Relaxed point defects in SrHfO3 (Pnma)

Each is one defect in a periodic cell, named by the atoms that it adds and removes. Nearby atoms may have rearranged, and its site needn't be the most stable one. Unless it was free, the lattice is the bulk crystal's, which may come from another functional.

One interstitial Cl atom (ClHf16O48Sr16, charge -1), loosely relaxed in r2SCAN:
81
Lattice="0 0 11.5367 -5.7978 -8.1643 5.7683 5.7978 -8.1643 5.7683" pbc="T T T"
Sr 0.004 -2.071 2.983
O 1.337 -3.875 4.237
O -1.606 -3.902 4.461
O 0.426 -6.122 5.124
Sr -3.423 -6.126 5.328
Sr 2.867 -6.122 5.735
Hf 0.008 -0.043 5.731
Hf -0.027 -8.077 5.793
Hf -0.027 -4.168 5.794
O 0.265 -2.061 5.91
O -4.207 -7.818 7.027
Cl -1.369 -6.119 6.965
O 1.52 -7.824 7.169
O 1.518 -4.42 7.172
O -1.356 -3.545 7.349
O -1.353 -8.695 7.353
O 4.483 -7.939 7.362
O 2.808 -10.196 8.286
O -3.221 -10.195 8.442
Sr 0.029 -10.23 8.608
Hf -2.878 -8.133 8.615
Hf -2.877 -4.115 8.614
Sr 0.029 -2.021 8.61
Hf -2.922 -12.203 8.68
Hf 2.933 -8.182 8.672
Sr 0.427 -6.125 8.944
O 2.949 -6.124 9.085
O -3.038 -6.124 9.16
O 1.306 -12.153 9.936
O -4.555 -8.281 9.88
O 1.303 -8.328 9.965
O 1.306 -3.924 9.967
O -1.588 -11.878 10.235
O -1.596 -3.835 10.246
O 4.18 -8.527 10.255
O -1.6 -8.414 10.25
O -0.183 -14.289 11.141
O -0.102 -6.125 11.335
Hf -0.052 -12.229 11.541
Sr -3.045 -10.18 11.452
Sr 2.891 -10.283 11.647
Hf 0.013 -8.21 11.557
Sr -2.778 -6.123 11.586
Sr 3.02 -6.123 11.634
Hf 0.013 -4.039 11.557
O 0.176 -10.226 11.889
O 0.177 -2.023 11.887
O 1.589 -12.596 12.796
O -4.195 -7.935 12.782
O 1.606 -7.862 12.847
O 1.604 -4.386 12.85
O -1.319 -12.475 13.126
O 4.504 -8.145 13.139
O -1.267 -8.04 13.147
O -1.269 -4.209 13.143
O -2.989 -10.216 14.057
O 2.574 -10.217 14.211
Sr 0.118 -6.125 14.304
Sr 0.162 -14.29 14.433
Hf -2.865 -12.23 14.44
Hf -2.888 -8.19 14.373
Hf 2.875 -8.209 14.448
Sr 0.004 -10.176 14.521
O -2.909 -6.123 14.494
O 3.041 -6.124 14.68
O 1.246 -12.13 15.651
O -4.495 -8.258 15.701
O 1.333 -8.371 15.77
O -1.615 -11.886 16.02
O 4.205 -8.535 16.006
O -1.61 -8.341 16.001
O -0.217 -14.288 17.083
Sr 2.752 -10.234 17.218
Hf 0.009 -12.204 17.267
Hf 5.745 -8.184 17.31
O 0.263 -10.185 17.445
Sr -2.904 -10.126 17.416
O 1.599 -12.476 18.553
O -1.296 -12.266 18.904
Sr -0.013 -14.288 20.053
Hf 2.91 -12.222 20.142

One interstitial Cl atom (ClHf16O48Sr16, charge +1), loosely relaxed in r2SCAN:
81
Lattice="0 0 11.5367 -5.7978 -8.1643 5.7683 5.7978 -8.1643 5.7683" pbc="T T T"
Hf 2.862 -4.102 2.898
Sr -0.103 -2.046 2.992
O 1.239 -3.993 4.137
O -1.657 -3.834 4.506
O -0.035 -6.194 5.319
O 0.362 -2.043 5.637
Hf -0.035 -4.25 5.737
Sr -2.828 -6.172 5.776
Sr 2.978 -6.115 5.808
Cl -0.993 -2.046 6.814
O 1.598 -7.881 7.046
O -4.235 -7.817 7.102
O 1.507 -4.356 7.101
O -1.333 -7.969 7.32
O -1.373 -4.719 7.304
O 4.481 -7.896 7.383
O -2.972 -10.208 8.345
O 2.936 -10.21 8.339
Hf -2.844 -4.148 8.621
Sr -0.196 -10.211 8.664
Hf 2.882 -8.156 8.65
Hf -2.937 -8.15 8.667
Sr 0.093 -6.199 8.65
Hf 2.878 -4.098 8.668
O 2.822 -6.127 9.006
O -2.969 -6.114 9.075
Sr 0.12 -2.043 9.212
O 1.225 -11.996 9.913
O 1.224 -8.423 9.91
O -4.561 -8.265 9.903
O 1.397 -3.901 10.09
O -1.636 -11.976 10.237
O -1.636 -8.443 10.237
O -1.536 -3.794 10.206
O 4.141 -8.419 10.276
O -0.131 -14.282 11.192
Sr 2.441 -10.207 11.244
O -0.126 -6.138 11.193
Hf -0.048 -12.266 11.539
Hf -0.049 -8.154 11.538
Sr 2.975 -6.085 11.543
Hf -0.007 -16.291 11.607
Sr -2.918 -10.209 11.563
Sr -2.822 -6.138 11.577
Hf -0.006 -4.128 11.607
O -0.036 -10.21 11.877
O 0.088 -2.046 11.873
O 1.553 -12.493 12.844
O 1.555 -7.928 12.843
O -4.287 -7.897 12.869
O 1.563 -4.44 12.871
O -1.377 -12.493 13.093
O -1.37 -7.925 13.097
O 4.429 -7.536 13.074
O -1.32 -4.362 13.146
O 3.218 -10.211 13.864
O -2.988 -10.209 14.102
Sr 0.123 -14.253 14.369
Sr -0.128 -10.214 14.433
Hf -2.92 -8.155 14.437
Hf 2.958 -8.107 14.389
Sr 0.12 -6.162 14.37
O -2.975 -6.128 14.777
O 2.828 -6.14 14.841
O 1.376 -11.877 15.704
O 1.374 -8.541 15.698
O -1.542 -11.926 15.948
O -1.539 -8.495 15.947
O -4.403 -8.352 15.855
O 4.26 -8.462 15.976
O -0.031 -14.224 16.855
Hf -0.033 -16.167 17.276
Hf 0.023 -12.21 17.278
Sr -2.929 -10.208 17.333
Sr 2.811 -10.209 17.282
Hf 0.023 -8.209 17.279
O 0.083 -10.209 17.695
O 1.595 -12.535 18.584
O -1.337 -12.452 18.854
Sr 0.094 -14.22 20.185
Hf 2.882 -12.265 20.186

One interstitial Cl atom (ClHf16O48Sr16, charge +3), loosely relaxed in r2SCAN:
81
Lattice="0 0 11.5367 -5.7978 -8.1643 5.7683 5.7978 -8.1643 5.7683" pbc="T T T"
Sr -0.047 -1.951 2.858
O 1.293 -3.796 4.145
O -1.576 -3.715 4.47
O -0.068 -6.113 5.392
Sr -2.855 -6.722 5.708
Hf 0.139 -4.083 5.728
Hf 5.763 -8.162 5.769
Sr 3.002 -6.161 5.81
Cl -2.887 -4.085 5.785
O 0.071 -2.05 6.155
O 1.574 -7.868 7.073
O 1.546 -4.389 7.104
O -1.572 -4.343 7.085
O -4.312 -7.99 7.185
O -1.314 -7.932 7.348
O 4.427 -7.86 7.283
O -2.812 -10.21 8.298
O 2.948 -10.196 8.283
Hf 2.9 -8.143 8.62
Sr 0.124 -6.185 8.647
Sr -0.102 -10.143 8.678
Hf -2.888 -8.172 8.686
Hf 2.892 -4.075 8.686
Sr -0.078 -1.97 8.704
O -2.932 -6.113 9.031
O 2.834 -6.104 9.006
O 1.3 -3.779 9.942
O -4.415 -8.456 10.026
O 1.321 -8.365 9.956
O 4.32 -8.324 10.126
O 1.515 -11.976 10.157
O -1.564 -11.933 10.224
O -1.563 -8.449 10.232
O -1.567 -3.795 10.193
O -0.062 -14.269 11.159
O -0.105 -6.105 11.166
Sr -2.993 -10.148 11.497
Hf -5.752 -8.155 11.539
Hf -0.018 -8.139 11.544
Sr 3.035 -6.06 11.544
Hf 0.028 -4.08 11.523
Hf -0.118 -12.229 11.559
Sr 2.85 -9.599 11.589
Sr -2.81 -6.168 11.569
O 0.087 -10.2 11.912
O 0.013 -2.036 11.863
O 1.586 -12.603 12.845
O 1.58 -7.829 12.849
O 1.63 -4.324 12.802
O -4.233 -7.889 12.894
O 4.424 -7.936 13.047
O -1.309 -7.892 13.111
O -1.262 -4.325 13.139
O -1.282 -12.51 13.159
O -2.843 -10.209 14.031
O 2.911 -10.209 14.062
Hf -2.863 -4.089 14.305
Sr 0.048 -14.364 14.443
Hf -2.873 -8.182 14.39
Sr 0.112 -6.138 14.383
Sr -0.113 -10.176 14.454
Hf 2.882 -8.137 14.453
Hf 2.856 -12.223 14.557
O -2.899 -6.11 14.771
O 2.845 -6.108 14.814
O 1.272 -11.971 15.715
O 1.32 -8.435 15.735
O -4.415 -8.375 15.795
O -1.616 -11.992 16.044
O -1.57 -8.484 15.995
O 4.241 -8.428 15.952
O 0.004 -14.278 16.98
Hf -0.021 -12.235 17.329
Sr -3.024 -10.257 17.298
Sr 2.815 -10.15 17.288
Hf 0.024 -8.177 17.302
O 0.104 -10.208 17.69
O 1.595 -12.508 18.628
O -1.282 -12.544 18.916
Sr 0.101 -14.344 20.15
Hf -2.879 -12.24 20.158

One interstitial Cl atom (ClHf16O48Sr16, atomic moments summing to 0.9 μB), loosely relaxed in r2SCAN:
81
Lattice="0 0 11.5367 -5.7978 -8.1643 5.7683 5.7978 -8.1643 5.7683" pbc="T T T"
Sr -0.035 -2.072 2.937
O 1.335 -3.808 4.228
O -1.599 -3.901 4.474
O 0.31 -6.112 5.211
Sr -3.361 -6.075 5.379
Sr 2.9 -6.119 5.749
Hf 0.015 -4.148 5.768
Hf -0.01 -0.019 5.751
O 0.128 -2.054 6.056
O -4.253 -7.823 7.058
O 1.603 -4.384 7.122
O 1.515 -7.816 7.159
Cl -1.471 -6.558 7.203
O -1.413 -8.77 7.268
O 4.452 -7.888 7.325
O -1.268 -3.993 7.405
O 2.864 -10.188 8.283
O -3.177 -10.197 8.382
Sr -0.108 -2.057 8.627
Hf -2.909 -12.199 8.661
Sr 0.04 -10.232 8.657
Hf 2.928 -8.166 8.662
Hf -2.972 -8.141 8.668
Hf -2.926 -4.144 8.664
Sr 0.482 -6.012 8.903
O 2.97 -6.096 9.078
O -3.233 -6.109 9.232
O -4.542 -8.416 9.93
O 1.336 -12.093 9.953
O 1.314 -8.327 9.951
O 1.316 -3.84 9.95
O -1.586 -11.873 10.228
O 4.195 -8.501 10.238
O -1.592 -8.4 10.195
O -1.605 -3.852 10.263
O -0.129 -14.269 11.117
O -0.052 -6.106 11.286
Hf -0.049 -12.214 11.532
Sr -3.073 -10.176 11.458
Hf 0.011 -8.176 11.527
Sr 2.869 -10.297 11.588
Sr -2.759 -6.12 11.624
Sr 3.036 -6.118 11.63
Hf 0.012 -4.041 11.556
O 0.154 -10.201 11.863
O 0.113 -2.015 11.887
O 1.598 -12.547 12.802
O -4.203 -7.924 12.791
O 1.59 -7.881 12.849
O 1.609 -4.363 12.834
O -1.277 -12.475 13.135
O -1.288 -7.958 13.101
O 4.498 -7.979 13.127
O -1.254 -4.25 13.151
O -2.88 -10.195 14.021
O 2.825 -10.213 14.119
Sr 0.131 -6.124 14.32
Sr 0.077 -14.28 14.426
Hf -2.836 -12.192 14.427
Sr -0.031 -10.163 14.443
Hf -2.889 -8.181 14.37
Hf 2.895 -8.181 14.419
Hf -2.877 -4.054 14.372
O -2.94 -6.117 14.54
O 2.932 -6.108 14.728
O 1.255 -11.96 15.662
O 1.34 -8.427 15.745
O -4.466 -8.317 15.725
O -1.595 -11.858 16.022
O 4.208 -8.489 15.988
O -1.567 -8.368 15.968
O -0.159 -14.271 17.012
Sr 2.78 -10.231 17.224
Hf 0.014 -12.193 17.276
Sr -3.013 -10.139 17.323
Hf 5.744 -8.161 17.296
Hf 0.026 -8.136 17.272
O 0.284 -10.189 17.57
O 1.612 -12.489 18.563
O -1.285 -12.342 18.907
Sr 0.043 -14.269 20.062

One interstitial Cl atom (ClHf16O48Sr16, charge +2, atomic moments summing to 0.9 μB), loosely relaxed in r2SCAN:
81
Lattice="0 0 11.5367 -5.7978 -8.1643 5.7683 5.7978 -8.1643 5.7683" pbc="T T T"
Sr -0.116 -2.046 2.968
O 1.264 -4.002 4.129
O -1.644 -3.844 4.51
O -0.047 -6.202 5.311
Hf 0.004 -4.274 5.694
O 0.342 -2.045 5.653
Sr -2.852 -6.148 5.77
Sr 3 -6.119 5.804
Cl -0.999 -2.042 6.806
O 1.604 -7.887 7.041
O -4.224 -7.823 7.095
O 1.512 -4.367 7.085
O -1.321 -7.934 7.325
O -1.35 -4.615 7.314
O 4.486 -7.907 7.393
O -2.938 -10.21 8.327
O 2.929 -10.209 8.363
Hf -2.91 -8.154 8.643
Sr -0.18 -10.209 8.675
Hf 2.883 -8.151 8.653
Sr 0.112 -6.184 8.668
Hf -2.89 -4.106 8.664
Hf 2.87 -4.097 8.665
O -2.934 -6.093 9.023
O 2.819 -6.127 9.009
Sr 0.098 -2.047 9.22
O 1.231 -12.008 9.92
O 1.229 -8.413 9.919
O -4.541 -8.263 9.889
O 1.374 -3.919 10.073
O -1.634 -11.989 10.233
O -1.638 -8.429 10.237
O -1.561 -3.792 10.232
O 4.151 -8.408 10.282
O -0.123 -14.282 11.21
O -0.121 -6.137 11.21
Sr 2.457 -10.209 11.253
Hf -0.054 -12.264 11.54
Hf -0.054 -8.155 11.54
Sr 2.946 -6.106 11.539
Hf -0.008 -16.294 11.612
Sr -2.906 -10.21 11.565
Sr -2.796 -6.132 11.573
Hf -0.007 -4.125 11.613
O -0.039 -10.209 11.862
O 0.097 -2.045 11.873
O 1.554 -12.463 12.85
O 1.558 -7.957 12.848
O -4.282 -7.887 12.848
O 1.571 -4.432 12.867
O -1.376 -12.487 13.098
O -1.371 -7.933 13.102
O 4.45 -7.643 13.087
O -1.312 -4.348 13.16
O 3.23 -10.21 13.882
O -2.998 -10.209 14.109
Sr 0.108 -14.246 14.341
Sr 0.106 -6.174 14.342
Sr -0.179 -10.209 14.432
Hf -2.927 -8.157 14.433
Hf 2.904 -8.154 14.435
Hf -2.914 -4.102 14.422
Hf 2.889 -4.097 14.41
O 2.872 -6.163 14.783
O -2.976 -6.127 14.775
O 1.354 -11.864 15.706
O 1.35 -8.55 15.704
O -4.43 -8.333 15.835
O -1.555 -11.932 15.956
O -1.558 -8.487 15.959
O 4.233 -8.465 16.003
O -0.044 -14.217 16.848
Hf 0.009 -16.145 17.224
Hf 0.01 -12.202 17.292
Sr -2.946 -10.209 17.313
Sr 2.798 -10.211 17.331
Hf 0.008 -8.216 17.293
O 0.062 -10.209 17.711
O 1.603 -12.53 18.579
O -1.323 -12.487 18.858
Sr 0.116 -14.233 20.206
